Relaxed structures from a DFT study of Cu on S's site in free-standing monolayer 2H-WS2

They can include metastable forms and reference structures, such as a clean host or a free molecule. Learned potentials proposed many of the starting structures, and made any amorphous part.

A slab (CuS71W36, charge +2, net moment 1 μB), relaxed in r2SCAN+rVV10:
108
Lattice="19.0199 0 0 -9.5099 16.4717 0 0 0 19" pbc="T T F"
S 0 1.83 7.765
S 3.174 1.845 7.81
S 15.847 1.845 7.809
S -1.6 4.57 7.809
S 1.6 4.57 7.81
S -7.936 15.545 7.811
S 7.937 15.546 7.809
S 6.339 1.837 7.867
S 9.51 1.835 7.877
S 12.682 1.837 7.866
S 4.759 4.577 7.866
S 7.926 4.578 7.881
S 11.094 4.578 7.88
S 14.26 4.578 7.865
S -3.176 7.315 7.866
S 0 7.32 7.853
S 3.176 7.315 7.867
S 6.343 7.319 7.881
S 9.51 7.32 7.886
S 12.677 7.32 7.88
S -4.76 10.063 7.877
S -1.588 10.064 7.868
S 1.588 10.063 7.868
S 4.76 10.062 7.877
S 7.927 10.063 7.88
S 11.093 10.063 7.881
S -6.347 12.808 7.868
S -3.174 12.809 7.869
S 0 12.811 7.87
S 3.174 12.809 7.868
S 6.348 12.808 7.866
S 9.51 12.805 7.866
S -4.755 15.556 7.854
S -1.585 15.56 7.868
S 1.586 15.56 7.868
S 4.756 15.556 7.853
W 0 0.031 9.335
W -1.558 2.729 9.335
W 1.558 2.73 9.335
W 3.141 0.016 9.384
W 6.332 0.004 9.423
W 9.511 0.002 9.431
W 12.689 0.005 9.422
W 15.88 0.016 9.383
W 4.738 2.745 9.42
W 7.92 2.746 9.438
W 11.1 2.746 9.437
W 14.282 2.745 9.418
W -3.162 5.475 9.419
W 0 5.456 9.383
W 3.161 5.475 9.419
W 6.337 5.488 9.439
W 9.51 5.489 9.445
W 12.682 5.489 9.438
W -4.753 8.23 9.437
W -1.586 8.226 9.422
W 1.585 8.225 9.423
W 4.754 8.23 9.437
W 7.924 8.236 9.445
W 11.095 8.235 9.445
W -3.172 10.979 9.432
W 0.001 10.977 9.428
W 3.172 10.98 9.431
W 6.344 10.984 9.437
W 9.51 10.983 9.439
W 12.676 10.985 9.438
W -7.934 13.74 9.42
W -4.764 13.73 9.423
W -1.589 13.728 9.428
W 1.589 13.728 9.427
W 4.765 13.73 9.422
W 7.934 13.74 9.419
S 3.098 1.825 10.947
S 15.922 1.825 10.945
S -1.545 4.515 10.946
S 1.545 4.515 10.946
S -7.957 15.621 10.947
S 7.958 15.62 10.945
S 6.32 1.829 10.988
S 9.51 1.829 10.995
S 12.701 1.829 10.986
S 4.741 4.567 10.989
S 7.92 4.572 11.002
S 11.1 4.571 11.002
S 14.279 4.567 10.988
S -3.159 7.303 10.987
S 0 7.285 10.966
S 3.159 7.303 10.987
S 6.335 7.317 11.002
S 9.51 7.32 11.006
S 12.685 7.317 11.002
S -4.754 10.066 10.996
S -1.583 10.056 10.987
S 1.584 10.056 10.987
S 4.754 10.066 10.995
S 7.925 10.071 11.002
S 11.095 10.071 11.002
S -6.35 12.829 10.988
S -3.177 12.816 10.987
S 0 12.811 10.986
S 3.178 12.817 10.986
S 6.35 12.829 10.987
S 9.509 12.827 10.989
S -4.785 15.573 10.967
S -1.593 15.56 10.987
S 1.595 15.559 10.986
S 4.786 15.574 10.966
Cu 0.006 1.831 11.235

A slab (CuS71W36, charge +1), relaxed in r2SCAN+rVV10:
108
Lattice="19.0199 0 0 -9.5099 16.4717 0 0 0 19" pbc="T T F"
S 0 1.83 7.769
S 3.176 1.845 7.814
S 15.846 1.845 7.815
S -1.601 4.572 7.815
S 1.6 4.573 7.814
S -7.935 15.544 7.815
S 7.936 15.544 7.814
S 6.34 1.837 7.871
S 9.51 1.835 7.88
S 12.68 1.837 7.87
S 4.761 4.578 7.87
S 7.927 4.578 7.883
S 11.094 4.578 7.883
S 14.26 4.579 7.87
S -3.176 7.317 7.871
S 0 7.322 7.859
S 3.176 7.317 7.871
S 6.343 7.32 7.884
S 9.51 7.321 7.888
S 12.677 7.321 7.884
S -4.759 10.063 7.881
S -1.588 10.065 7.872
S 1.588 10.065 7.872
S 4.759 10.063 7.88
S 7.927 10.063 7.883
S 11.094 10.063 7.884
S -6.346 12.807 7.871
S -3.172 12.809 7.872
S 0 12.811 7.873
S 3.172 12.809 7.871
S 6.346 12.807 7.87
S 9.51 12.804 7.871
S -4.753 15.555 7.859
S -1.584 15.559 7.872
S 1.585 15.559 7.871
S 4.754 15.555 7.858
W 0 0.03 9.34
W -1.558 2.73 9.341
W 1.56 2.731 9.339
W 3.142 0.016 9.389
W 6.334 0.004 9.429
W 9.51 0.001 9.438
W 12.687 0.005 9.428
W 15.879 0.016 9.39
W 4.74 2.745 9.425
W 7.921 2.746 9.443
W 11.1 2.746 9.442
W 14.281 2.745 9.425
W -3.162 5.477 9.425
W 0 5.457 9.39
W 3.162 5.477 9.425
W 6.339 5.489 9.444
W 9.51 5.49 9.45
W 12.682 5.489 9.444
W -4.754 8.231 9.443
W -1.586 8.228 9.429
W 1.586 8.227 9.429
W 4.754 8.231 9.443
W 7.925 8.236 9.45
W -6.343 10.984 9.444
W -3.171 10.98 9.438
W 0 10.977 9.434
W 3.172 10.98 9.438
W 6.343 10.984 9.443
W 9.51 10.983 9.444
W -7.933 13.74 9.425
W -4.762 13.729 9.429
W -1.588 13.728 9.434
W 1.588 13.728 9.434
W 4.763 13.729 9.428
W 7.933 13.74 9.425
W 11.095 8.236 9.45
S 3.099 1.826 10.952
S 6.321 1.829 10.995
S 9.511 1.829 11.004
S 12.699 1.829 10.994
S 15.921 1.826 10.952
S -1.546 4.516 10.952
S 1.546 4.515 10.952
S 4.743 4.568 10.995
S 7.921 4.572 11.01
S 11.099 4.572 11.01
S 14.278 4.568 10.995
S -3.16 7.305 10.995
S 0 7.287 10.974
S 3.16 7.304 10.995
S 6.336 7.318 11.01
S 9.51 7.32 11.014
S 12.685 7.318 11.01
S -4.754 10.066 11.004
S -1.583 10.058 10.996
S 1.584 10.057 10.996
S 4.754 10.066 11.004
S 7.925 10.071 11.01
S 11.095 10.071 11.01
S -6.349 12.828 10.995
S -3.176 12.816 10.996
S 0 12.811 10.996
S 3.177 12.817 10.996
S 6.349 12.828 10.995
S 9.51 12.826 10.995
S -7.956 15.62 10.953
S -4.784 15.573 10.974
S -1.592 15.559 10.996
S 1.593 15.559 10.995
S 4.784 15.573 10.973
S 7.957 15.619 10.952
Cu 0.009 1.83 11.231

A slab (CuS71W36, net moment 1 μB), relaxed in r2SCAN+rVV10:
108
Lattice="19.0199 0 0 -9.5099 16.4717 0 0 0 19" pbc="T T F"
S 0.002 1.843 7.81
S 3.212 1.825 7.816
S 15.813 1.827 7.819
S -1.595 4.58 7.839
S 1.597 4.586 7.834
S 6.356 1.83 7.879
S 9.511 1.83 7.891
S 12.667 1.83 7.88
S 4.767 4.583 7.881
S 7.931 4.581 7.896
S 11.092 4.581 7.897
S 14.257 4.582 7.883
S -3.175 7.318 7.894
S 0 7.315 7.887
S 3.177 7.321 7.891
S 6.346 7.328 7.903
S 9.511 7.329 7.909
S 12.677 7.327 7.905
S -4.76 10.067 7.908
S -1.587 10.06 7.899
S 1.587 10.06 7.898
S 4.761 10.067 7.906
S 7.929 10.073 7.911
S 11.093 10.073 7.912
S -6.349 12.815 7.902
S -3.171 12.804 7.897
S 0 12.803 7.896
S 3.171 12.803 7.895
S 6.349 12.814 7.9
S 9.511 12.819 7.906
S -4.746 15.547 7.877
S -1.581 15.55 7.888
S 1.581 15.55 7.887
S 4.745 15.547 7.875
S -7.94 15.56 7.858
S 7.939 15.558 7.855
W 1.624 2.715 9.343
W 3.164 0.018 9.413
W 6.342 0.001 9.443
W 12.678 0 9.442
W 15.855 0.015 9.413
W -0.006 0.061 9.395
W 4.758 2.74 9.429
W 14.264 2.739 9.432
W 17.402 2.705 9.35
W 0.002 5.454 9.417
W 3.168 5.477 9.436
W 15.855 5.474 9.439
W 7.927 2.745 9.453
W 11.095 2.745 9.454
W 6.343 5.491 9.457
W 9.511 5.493 9.464
W 12.679 5.49 9.458
W -4.753 8.232 9.466
W -1.585 8.223 9.455
W 1.586 8.224 9.454
W 4.755 8.232 9.464
W 7.926 8.241 9.472
W 11.096 8.241 9.473
W -6.342 10.99 9.471
W -3.17 10.978 9.464
W 0 10.973 9.46
W 3.17 10.977 9.463
W 6.343 10.989 9.47
W 9.51 10.993 9.474
W -4.757 13.729 9.454
W -1.585 13.723 9.456
W 1.585 13.723 9.455
W 4.757 13.728 9.452
W -7.931 13.751 9.459
W 7.931 13.75 9.457
W 0 16.469 9.452
S 3.138 1.825 10.977
S 6.332 1.829 11.006
S 9.511 1.827 11.016
S 12.689 1.827 11.006
S 15.882 1.82 10.979
S -1.558 4.493 10.967
S 1.563 4.497 10.967
S 4.749 4.564 11.002
S 7.923 4.572 11.021
S 11.098 4.571 11.022
S 14.273 4.563 11.005
S -3.161 7.296 11.017
S 0.001 7.28 10.999
S 3.163 7.297 11.015
S 6.338 7.317 11.027
S 9.511 7.321 11.033
S 12.684 7.316 11.029
S -4.753 10.065 11.029
S -1.583 10.053 11.022
S 1.584 10.053 11.021
S 4.754 10.065 11.028
S 7.925 10.075 11.035
S 11.096 10.075 11.036
S -6.345 12.834 11.024
S -3.172 12.814 11.02
S 0 12.808 11.019
S 3.172 12.814 11.019
S 6.345 12.833 11.022
S 9.51 12.838 11.027
S -7.947 15.637 10.985
S -4.769 15.572 10.996
S -1.589 15.557 11.013
S 1.589 15.557 11.012
S 4.768 15.57 10.995
S 7.942 15.633 10.986
Cu 0.008 1.914 11.19

A slab (CuS71W36, charge +1), relaxed in HSE06:
108
Lattice="18.9535 0 0 -9.4768 16.4142 0 0 0 19" pbc="T T F"
S -0.001 1.824 7.73
S 3.159 1.841 7.773
S 6.316 1.831 7.821
S 9.477 1.829 7.828
S 12.638 1.831 7.82
S 15.795 1.841 7.773
S -1.596 4.551 7.773
S 1.594 4.551 7.773
S 4.742 4.561 7.822
S 7.898 4.562 7.831
S 11.055 4.561 7.831
S 14.211 4.562 7.822
S -3.165 7.29 7.82
S 0 7.294 7.808
S 3.164 7.289 7.82
S 6.32 7.294 7.831
S 9.477 7.295 7.835
S 12.633 7.294 7.831
S -4.743 10.028 7.827
S -1.582 10.029 7.818
S 1.583 10.029 7.818
S 4.743 10.028 7.827
S 7.899 10.028 7.831
S 11.054 10.028 7.831
S -6.326 12.764 7.82
S -3.162 12.765 7.818
S 0 12.767 7.818
S 3.162 12.765 7.818
S 6.326 12.764 7.821
S 9.477 12.762 7.822
S -7.913 15.494 7.773
S -4.74 15.503 7.809
S -1.58 15.506 7.818
S 1.58 15.506 7.818
S 4.74 15.503 7.809
S 7.913 15.493 7.774
W 0 0.034 9.298
W 3.13 0.016 9.341
W 15.823 0.016 9.341
W -1.55 2.719 9.298
W 1.55 2.719 9.297
W 0 5.439 9.34
W 6.311 0.004 9.373
W 9.477 0.001 9.379
W 12.643 0.004 9.372
W 4.723 2.736 9.374
W 7.892 2.736 9.386
W 11.061 2.736 9.386
W 14.231 2.736 9.373
W -3.152 5.458 9.373
W 3.151 5.457 9.373
W 6.315 5.47 9.388
W 9.477 5.47 9.392
W 12.637 5.47 9.388
W -4.737 8.202 9.386
W -1.58 8.199 9.372
W 1.58 8.199 9.372
W 4.737 8.202 9.386
W 7.897 8.207 9.392
W 11.056 8.207 9.392
W -6.321 10.946 9.386
W -3.16 10.942 9.379
W 0 10.939 9.375
W 3.16 10.942 9.379
W 6.321 10.946 9.386
W 9.477 10.944 9.388
W -7.906 13.691 9.373
W -4.746 13.681 9.372
W -1.582 13.68 9.375
W 1.582 13.68 9.375
W 4.746 13.682 9.373
W 7.906 13.691 9.373
S 3.093 1.819 10.9
S 6.301 1.822 10.936
S 9.477 1.822 10.942
S 12.653 1.822 10.935
S 15.86 1.819 10.9
S -1.543 4.506 10.9
S 1.542 4.505 10.899
S 4.727 4.553 10.938
S 7.893 4.556 10.948
S 11.06 4.556 10.948
S 14.225 4.553 10.938
S -3.149 7.282 10.935
S 0 7.265 10.915
S 3.149 7.282 10.935
S 6.313 7.293 10.948
S 12.64 7.293 10.948
S -4.737 10.032 10.941
S -1.578 10.024 10.933
S 1.578 10.024 10.933
S 4.737 10.031 10.941
S 7.897 10.035 10.948
S 11.057 10.035 10.948
S -6.325 12.781 10.935
S -3.164 12.771 10.933
S 0 12.766 10.931
S 3.164 12.772 10.933
S 6.325 12.781 10.936
S 9.477 12.778 10.938
S -4.765 15.517 10.915
S -1.586 15.504 10.933
S 1.587 15.504 10.933
S 4.765 15.518 10.915
S -7.925 15.56 10.9
S 7.926 15.561 10.901
S 9.477 7.295 10.951
Cu 0.005 1.824 11.27

A slab (CuS71W36, net moment 1 μB), relaxed in HSE06:
108
Lattice="18.9535 0 0 -9.4768 16.4142 0 0 0 19" pbc="T T F"
S 0.001 1.837 7.772
S 3.198 1.822 7.783
S 6.332 1.824 7.844
S 12.622 1.825 7.845
S 15.758 1.823 7.785
S -1.59 4.565 7.805
S 1.591 4.568 7.802
S 4.749 4.567 7.846
S 14.206 4.567 7.849
S -7.916 15.506 7.821
S -4.73 15.493 7.84
S 4.729 15.493 7.839
S 7.914 15.505 7.82
S 9.477 1.824 7.856
S 7.902 4.565 7.861
S 11.052 4.565 7.862
S -3.165 7.294 7.858
S 0 7.289 7.852
S 3.165 7.295 7.856
S 6.323 7.302 7.868
S 9.477 7.303 7.874
S 12.632 7.302 7.87
S -4.744 10.031 7.872
S -1.582 10.025 7.864
S 1.581 10.025 7.863
S 4.744 10.032 7.87
S 7.901 10.038 7.875
S 11.054 10.038 7.876
S -6.328 12.77 7.865
S -3.16 12.759 7.861
S 0 12.758 7.86
S 3.159 12.759 7.86
S 6.327 12.77 7.863
S 9.477 12.773 7.869
S -1.575 15.496 7.852
S 1.575 15.496 7.852
W 1.613 2.7 9.306
W 17.344 2.695 9.31
W 3.153 0.017 9.371
W 6.32 0.001 9.402
W 12.634 0 9.402
W 15.8 0.016 9.371
W -0.003 0.064 9.353
W 4.741 2.731 9.39
W 7.898 2.735 9.414
W 11.056 2.735 9.414
W 14.214 2.731 9.392
W 0.001 5.435 9.378
W 3.157 5.458 9.396
W 6.32 5.472 9.417
W 9.477 5.474 9.425
W 12.634 5.471 9.419
W 15.798 5.456 9.399
W -4.737 8.203 9.426
W -1.58 8.195 9.415
W 1.58 8.195 9.414
W 4.738 8.204 9.425
W 7.898 8.213 9.432
W 11.056 8.212 9.433
W -3.159 10.939 9.424
W 0 10.935 9.42
W 3.159 10.94 9.423
W -6.321 10.951 9.43
W 6.321 10.951 9.429
W 9.477 10.954 9.433
W -7.904 13.703 9.417
W -4.741 13.681 9.412
W -1.58 13.675 9.415
W 1.58 13.675 9.415
W 4.741 13.681 9.411
W 7.904 13.703 9.416
W 0 16.412 9.412
S 3.129 1.816 10.932
S 15.825 1.814 10.935
S -1.557 4.48 10.923
S 1.559 4.482 10.922
S -4.753 15.518 10.949
S 4.753 15.516 10.949
S -7.918 15.581 10.939
S 7.915 15.579 10.939
S 6.309 1.822 10.961
S 9.477 1.821 10.971
S 12.644 1.821 10.962
S 4.732 4.548 10.959
S 14.223 4.548 10.961
S 7.895 4.556 10.978
S 11.058 4.555 10.978
S -3.151 7.272 10.972
S 0.001 7.255 10.954
S 3.152 7.272 10.97
S 6.315 7.291 10.983
S 9.477 7.296 10.988
S 12.639 7.291 10.985
S -4.737 10.031 10.984
S -1.578 10.018 10.977
S 1.578 10.018 10.977
S 4.738 10.031 10.983
S 7.897 10.04 10.99
S 11.057 10.04 10.991
S -6.324 12.789 10.977
S -3.162 12.77 10.975
S 0 12.764 10.974
S 3.162 12.77 10.974
S 6.323 12.789 10.976
S 9.476 12.793 10.982
S -1.584 15.503 10.968
S 1.584 15.503 10.968
Cu 0.005 1.9 11.228

A slab (CuS71W36, charge -1, net moment 2 μB), relaxed in r2SCAN+rVV10:
108
Lattice="19.0199 0 0 -9.5099 16.4717 0 0 0 19" pbc="T T F"
S 0 1.83 7.857
S 3.197 1.824 7.855
S 6.348 1.83 7.911
S 9.51 1.83 7.924
S 12.673 1.83 7.911
S 15.825 1.824 7.857
S -1.592 4.601 7.857
S 1.592 4.602 7.855
S 4.761 4.578 7.909
S 7.927 4.575 7.925
S 11.093 4.576 7.924
S 14.26 4.578 7.909
S -3.174 7.327 7.911
S 0 7.332 7.902
S 3.174 7.327 7.911
S 6.342 7.322 7.925
S 9.51 7.32 7.929
S 12.679 7.322 7.925
S -4.755 10.066 7.923
S -1.585 10.071 7.917
S 1.586 10.071 7.917
S 4.756 10.066 7.923
S 7.925 10.064 7.924
S 11.096 10.064 7.925
S -6.336 12.804 7.911
S -3.166 12.808 7.917
S 0.001 12.811 7.92
S 3.167 12.809 7.917
S 6.337 12.804 7.911
S 9.511 12.805 7.909
S -7.906 15.538 7.857
S 7.907 15.536 7.855
S -4.744 15.55 7.902
S -1.58 15.554 7.917
S 1.581 15.555 7.917
S 4.746 15.551 7.902
W 3.161 0.007 9.438
W 15.861 0.005 9.438
W 1.603 2.755 9.382
W 17.42 2.755 9.385
W 0 5.479 9.438
W 9.509 16.452 9.383
W 6.341 -0.001 9.472
W 12.68 -0.001 9.472
W 4.748 2.738 9.458
W 7.923 2.743 9.484
W 11.098 2.743 9.484
W 14.273 2.738 9.459
W -3.161 5.488 9.459
W 3.16 5.488 9.458
W 6.338 5.489 9.481
W 9.51 5.489 9.49
W 12.683 5.489 9.481
W -4.752 8.234 9.484
W -1.584 8.236 9.472
W 1.585 8.236 9.472
W 4.753 8.235 9.484
W 7.924 8.236 9.489
W 11.096 8.236 9.49
W -6.339 10.984 9.484
W -3.168 10.982 9.483
W 0.001 10.981 9.482
W 3.169 10.982 9.483
W 6.34 10.984 9.484
W 9.51 10.983 9.481
W -7.922 13.736 9.458
W -4.754 13.726 9.472
W -1.584 13.726 9.482
W 1.586 13.726 9.482
W 4.755 13.726 9.472
W 7.923 13.735 9.458
W 0.001 16.47 9.483
S 3.115 1.829 11
S 6.323 1.828 11.036
S 9.51 1.828 11.046
S 12.697 1.828 11.035
S 15.905 1.829 11
S -1.556 4.529 11.001
S 1.557 4.528 10.999
S 4.739 4.566 11.026
S 7.92 4.572 11.048
S 11.101 4.572 11.047
S 14.281 4.566 11.026
S -3.16 7.307 11.035
S 0 7.3 11.019
S 3.16 7.307 11.035
S 6.335 7.317 11.047
S 12.686 7.317 11.048
S -4.753 10.067 11.046
S -1.583 10.061 11.042
S 1.584 10.061 11.042
S 4.754 10.067 11.046
S 7.926 10.072 11.047
S 11.095 10.072 11.048
S -6.346 12.827 11.035
S -3.173 12.815 11.042
S 0.001 12.811 11.044
S 3.175 12.815 11.042
S 6.347 12.826 11.035
S 9.511 12.83 11.026
S -7.951 15.606 10.999
S -4.773 15.567 11.019
S -1.59 15.558 11.043
S 1.591 15.558 11.042
S 4.774 15.567 11.019
S 7.952 15.603 11
Cu 0.008 1.829 11.145
S 9.51 7.32 11.052

A slab (CuS71W36, charge -1), relaxed in r2SCAN+rVV10:
108
Lattice="19.0199 0 0 -9.5099 16.4717 0 0 0 19" pbc="T T F"
S 0.014 1.843 7.847
S 3.232 1.825 7.836
S 1.611 4.62 7.842
S 6.366 1.83 7.899
S 9.516 1.829 7.918
S 12.669 1.828 7.911
S 15.811 1.818 7.852
S -1.58 4.546 7.89
S 4.783 4.591 7.891
S 7.944 4.582 7.919
S 11.105 4.579 7.929
S 14.271 4.574 7.925
S -3.168 7.304 7.93
S -0.002 7.317 7.908
S 3.183 7.337 7.903
S 6.356 7.335 7.921
S 9.523 7.33 7.937
S 12.687 7.322 7.942
S -4.76 10.064 7.942
S -1.593 10.058 7.929
S 1.58 10.064 7.917
S 4.76 10.071 7.922
S 7.934 10.076 7.934
S 11.098 10.075 7.944
S -6.354 12.823 7.933
S -3.178 12.804 7.928
S -0.011 12.801 7.92
S 3.158 12.8 7.913
S 6.339 12.808 7.917
S 9.512 12.824 7.931
S -1.586 15.548 7.914
S 1.57 15.547 7.91
S 4.721 15.536 7.887
S 7.907 15.54 7.863
S -7.949 15.58 7.895
S -4.753 15.551 7.903
W 1.653 2.767 9.345
W 3.173 0.039 9.439
W 18.92 0.053 9.421
W 17.403 2.631 9.405
W 4.772 2.747 9.44
W 0.032 5.462 9.441
W 3.181 5.496 9.442
W 6.314 16.462 9.435
W 6.34 0.002 9.467
W 7.932 2.746 9.477
W 11.098 2.741 9.484
W 14.267 2.725 9.469
W -3.15 5.46 9.477
W 6.354 5.497 9.472
W 9.52 5.493 9.492
W 12.69 5.484 9.495
W -4.745 8.227 9.502
W -1.58 8.221 9.485
W 1.587 8.229 9.471
W 4.76 8.239 9.48
W 7.932 8.245 9.494
W 11.103 8.242 9.504
W -6.342 10.995 9.503
W -3.171 10.978 9.496
W -0.004 10.973 9.485
W 3.165 10.976 9.481
W 6.34 10.988 9.489
W 9.51 10.997 9.499
W -4.761 13.736 9.484
W -1.591 13.723 9.483
W 1.576 13.719 9.477
W 4.743 13.721 9.469
W 7.914 13.746 9.476
W -7.938 13.763 9.483
W -0.005 16.467 9.477
W 3.157 16.463 9.466
S 6.332 1.833 11.027
S 9.509 1.825 11.042
S 12.686 1.817 11.037
S 15.871 1.781 11.026
S 3.139 1.856 10.992
S -1.532 4.464 10.989
S 1.593 4.517 10.989
S 4.757 4.573 11.011
S 7.927 4.575 11.043
S 14.286 4.552 11.042
S 0.011 7.282 11.024
S 3.169 7.306 11.03
S 6.342 7.321 11.045
S 1.583 10.052 11.042
S 4.752 10.067 11.046
S -3.177 12.817 11.05
S -0.005 12.807 11.044
S 3.164 12.808 11.039
S 6.333 12.827 11.041
S 9.503 12.846 11.048
S -4.775 15.582 11.023
S -1.594 15.559 11.039
S 1.58 15.551 11.037
S 4.746 15.553 11.02
S 7.896 15.615 11.028
S -7.982 15.664 10.994
S 11.103 4.568 11.053
S -3.149 7.288 11.051
S 9.514 7.323 11.059
S 12.69 7.314 11.062
S -4.753 10.066 11.061
S -1.582 10.052 11.051
S 7.924 10.078 11.057
S 11.095 10.079 11.064
S -6.354 12.846 11.052
Cu 0.082 1.903 11.164

A slab (CuS71W36, charge -1, net moment 2 μB), relaxed in HSE06:
108
Lattice="18.9535 0 0 -9.4768 16.4142 0 0 0 19" pbc="T T F"
S 0 1.824 7.818
S 3.184 1.818 7.82
S 15.77 1.817 7.821
S -1.586 4.584 7.821
S 1.586 4.585 7.82
S -7.879 15.484 7.82
S 7.88 15.483 7.82
S 6.324 1.824 7.871
S 9.477 1.824 7.882
S 12.629 1.824 7.871
S 4.743 4.562 7.869
S 7.899 4.56 7.883
S 11.055 4.559 7.883
S 14.21 4.562 7.87
S -3.162 7.301 7.871
S 0 7.305 7.864
S 3.162 7.301 7.871
S 6.319 7.296 7.883
S 9.477 7.295 7.887
S 12.635 7.296 7.883
S -4.738 10.031 7.882
S -1.58 10.035 7.876
S 1.58 10.035 7.876
S 4.739 10.031 7.882
S 7.897 10.029 7.882
S 11.057 10.029 7.883
S -6.314 12.76 7.871
S -3.155 12.764 7.876
S 0 12.767 7.879
S 3.156 12.765 7.876
S 6.315 12.761 7.871
S 9.477 12.761 7.869
S -4.73 15.498 7.864
S -1.576 15.501 7.876
S 1.576 15.501 7.876
S 4.731 15.498 7.864
W 1.594 2.745 9.342
W 17.36 2.744 9.343
W 9.477 16.398 9.342
W 3.149 0.007 9.397
W 6.318 0 9.428
W 9.477 -0.002 9.437
W 12.636 0 9.428
W 15.806 0.006 9.397
W 4.732 2.73 9.415
W 7.895 2.734 9.438
W 11.059 2.734 9.438
W 14.222 2.73 9.416
W -3.151 5.469 9.415
W 0 5.459 9.397
W 3.15 5.469 9.415
W 6.316 5.47 9.436
W 9.477 5.47 9.442
W 12.638 5.47 9.436
W -4.736 8.206 9.438
W -1.579 8.207 9.428
W 1.58 8.208 9.428
W 4.736 8.206 9.438
W 7.896 8.207 9.442
W 11.057 8.207 9.442
W -6.318 10.945 9.438
W -3.157 10.943 9.437
W 0 10.943 9.436
W 3.158 10.944 9.437
W 6.318 10.945 9.438
W 9.477 10.945 9.436
W -7.895 13.687 9.415
W -4.738 13.678 9.428
W -1.579 13.679 9.436
W 1.58 13.679 9.436
W 4.739 13.678 9.428
W 7.896 13.687 9.415
S 3.107 1.824 10.954
S 6.302 1.822 10.986
S 9.477 1.822 10.995
S 12.651 1.822 10.986
S 15.846 1.823 10.955
S -1.554 4.515 10.955
S 1.554 4.515 10.954
S 4.724 4.551 10.978
S 7.892 4.557 10.996
S 11.061 4.557 10.997
S 14.23 4.551 10.978
S -3.15 7.283 10.986
S 0 7.275 10.971
S 3.15 7.283 10.986
S 6.313 7.292 10.996
S 9.477 7.295 11
S 12.64 7.292 10.997
S -4.737 10.032 10.995
S -1.578 10.026 10.992
S 1.579 10.026 10.992
S 4.737 10.032 10.995
S 7.898 10.036 10.997
S 11.056 10.036 10.996
S -6.324 12.781 10.986
S -3.162 12.77 10.992
S 0 12.767 10.994
S 3.163 12.77 10.992
S 6.325 12.78 10.986
S 9.477 12.783 10.978
S -7.922 15.547 10.954
S -4.756 15.512 10.971
S -1.584 15.503 10.992
S 1.584 15.504 10.992
S 4.756 15.512 10.971
S 7.923 15.546 10.954
Cu 0.004 1.823 11.182

A slab (CuS71W36, charge -1), relaxed in HSE06:
108
Lattice="18.9535 0 0 -9.4768 16.4142 0 0 0 19" pbc="T T F"
S 0.013 1.835 7.803
S 3.219 1.82 7.799
S 15.759 1.816 7.818
S 1.604 4.605 7.804
S 4.704 15.482 7.847
S 7.881 15.485 7.826
S 6.343 1.825 7.861
S 9.483 1.824 7.879
S 12.627 1.824 7.874
S -1.574 4.526 7.856
S 4.767 4.576 7.853
S 7.917 4.567 7.881
S 11.067 4.564 7.892
S 14.222 4.558 7.889
S -3.158 7.278 7.893
S -0.003 7.291 7.869
S 3.172 7.312 7.863
S 6.334 7.31 7.882
S 9.49 7.305 7.899
S 12.642 7.296 7.904
S -4.744 10.028 7.905
S -1.589 10.023 7.89
S 1.574 10.029 7.877
S 4.743 10.036 7.883
S 7.907 10.041 7.895
S 11.059 10.04 7.906
S -6.333 12.778 7.894
S -3.169 12.76 7.889
S -0.012 12.757 7.88
S 3.146 12.755 7.873
S 6.318 12.764 7.878
S 9.479 12.779 7.894
S -7.926 15.528 7.86
S -4.738 15.498 7.865
S -1.582 15.495 7.874
S 1.564 15.494 7.871
W 1.64 2.756 9.299
W 3.159 0.04 9.395
W 6.317 0.003 9.424
W 18.847 0.059 9.378
W 17.351 2.615 9.366
W 4.754 2.741 9.397
W 7.904 2.737 9.434
W 11.059 2.732 9.442
W 14.219 2.717 9.429
W -3.14 5.441 9.437
W 0.031 5.443 9.398
W 3.171 5.478 9.398
W 6.332 5.479 9.429
W 9.487 5.474 9.45
W -1.575 8.192 9.442
W 1.581 8.2 9.427
W 4.743 8.211 9.436
W -0.004 10.935 9.441
W 3.154 10.938 9.436
W 6.317 10.95 9.445
W -7.912 13.714 9.44
W -4.746 13.689 9.441
W -1.586 13.676 9.439
W 1.57 13.672 9.432
W 4.726 13.673 9.425
W 7.887 13.698 9.435
W -0.006 16.411 9.434
W 3.146 16.406 9.422
W 6.291 16.403 9.39
W 12.646 5.465 9.454
W -4.729 8.199 9.46
W 7.905 8.216 9.451
W 11.064 8.213 9.462
W -3.161 10.94 9.453
W -6.32 10.957 9.461
W 9.477 10.959 9.457
S 3.127 1.853 10.943
S -1.526 4.449 10.942
S 1.589 4.503 10.941
S -7.956 15.61 10.945
S 6.309 1.828 10.979
S 9.476 1.819 10.994
S 12.642 1.81 10.989
S 15.817 1.77 10.98
S 14.236 4.537 10.997
S 4.74 4.558 10.964
S 7.899 4.559 10.996
S 11.064 4.552 11.007
S -3.138 7.264 11.004
S 0.011 7.257 10.976
S 3.158 7.281 10.981
S 6.319 7.296 10.997
S 9.48 7.298 11.012
S 12.645 7.289 11.016
S -4.737 10.032 11.014
S -1.577 10.018 11.002
S 1.577 10.018 10.993
S 4.734 10.032 10.997
S 7.895 10.043 11.009
S 11.056 10.044 11.017
S -6.332 12.802 11.005
S -3.166 12.774 11.002
S -0.005 12.763 10.995
S 3.152 12.764 10.989
S 6.31 12.783 10.993
S 9.47 12.801 11.002
S -4.76 15.529 10.975
S -1.59 15.505 10.991
S 1.574 15.497 10.988
S 4.729 15.498 10.971
S 7.864 15.561 10.981
Cu 0.085 1.89 11.201
